Relaxed surfaces of SrAl2Te4 (I422)

Miller indices refer to the conventional cell with roughly a = 8.2 Å, c = 6.8 Å. A slab's termination, or an adsorbate's site, needn't be the most stable one. Unless it was free, the lattice is the bulk crystal's, which may come from another functional.

A (110) slab (12 Al, 6 Sr and 24 Te atoms), relaxed in r2SCAN:
42
Lattice="6.715 0 0 0 11.8824 0 0 0 33.2236" pbc="T T F"
Sr 0 0 8.428
Te 5.116 2.879 8.555
Te 1.599 9.003 8.555
Te 1.668 5.027 10.508
Te 5.047 6.856 10.508
Al 3.412 3.094 10.584
Al 3.303 8.788 10.584
Al 0.018 3.026 10.658
Al 6.697 8.856 10.658
Te 1.764 1.026 10.832
Te 4.951 10.857 10.832
Te 5.029 3.022 12.657
Te 1.686 8.861 12.657
Sr 0 5.941 13.526
Sr 3.357 0 13.75
Te 1.685 2.977 14.581
Te 5.03 8.906 14.581
Te 5.047 0.945 16.642
Al 0.013 2.971 16.612
Al 3.362 2.971 16.612
Te 5.047 4.996 16.582
Te 1.668 6.887 16.582
Al 3.353 8.912 16.612
Al 6.702 8.912 16.612
Te 1.668 10.937 16.642
Te 1.685 2.964 18.642
Te 5.03 8.918 18.642
Sr 3.357 5.941 19.473
Sr 0 0 19.698
Te 5.029 2.92 20.567
Te 1.686 8.963 20.567
Te 1.764 4.915 22.392
Te 4.951 6.967 22.392
Al 3.412 2.847 22.639
Al 0.018 2.915 22.565
Al 3.303 9.035 22.639
Al 6.697 8.967 22.565
Te 1.668 0.915 22.716
Te 5.047 10.968 22.716
Te 5.116 3.062 24.669
Te 1.599 8.821 24.669
Sr 0 5.941 24.796
